Relaxed crystal structures

BaSn2Sb2 (R-3m), relaxed in r2SCAN+rVV10:
{"group": "R-3m", "cell": {"a": 4.543, "c": 28.49}, "sites": [["Ba", "3a", 0, 0, 0], ["Sn", "6c", 0, 0, 0.204], ["Sb", "6c", 0, 0, 0.4131]]}

InSnSb (I-4m2), relaxed in r2SCAN+rVV10:
{"group": "I-4m2", "cell": {"a": 4.656, "c": 19.506}, "sites": [["Sn", "2a", 0, 0, 0], ["Sn", "2d", 0, 0.5, 0.75], ["In", "4f", 0, 0.5, 0.0777], ["Sb", "4e", 0, 0, 0.3359]]}

InSnSb (Cm), no spin, relaxed in r2SCAN+rVV10:
{"group": "Cm", "cell": {"a": 15.323, "b": 4.646, "c": 6.517, "beta": 115.08}, "sites": [["In", "2a", 0, 0, 0], ["In", "2a", 0.337, 0, 0.3453], ["Sn", "2a", 0.4973, 0, 0.7652], ["Sn", "2a", 0.6629, 0, 0.681], ["Sb", "2a", 0.1669, 0, 0.4233], ["Sb", "2a", 0.833, 0, 0.0896]]}

BaSn2Sb2 (Pnma), relaxed in r2SCAN+rVV10:
{"group": "Pnma", "cell": {"a": 11.856, "b": 4.461, "c": 12.804}, "sites": [["Ba", "4c", 0.2541, 0.25, 0.3035], ["Sn", "4c", 0.0837, 0.25, 0.5522], ["Sn", "4c", 0.0227, 0.25, 0.086], ["Sb", "4c", 0.4815, 0.25, 0.7426], ["Sb", "4c", 0.2551, 0.25, 0.0275]]}

BaSn2Sb2 (P63/mmc), relaxed in r2SCAN+rVV10:
{"group": "P6_3/mmc", "cell": {"a": 4.509, "c": 19.233}, "sites": [["Ba", "2c", "1/3", "2/3", 0.25], ["Sn", "4f", "1/3", "2/3", 0.5551], ["Sb", "4e", 0, 0, 0.1294]]}
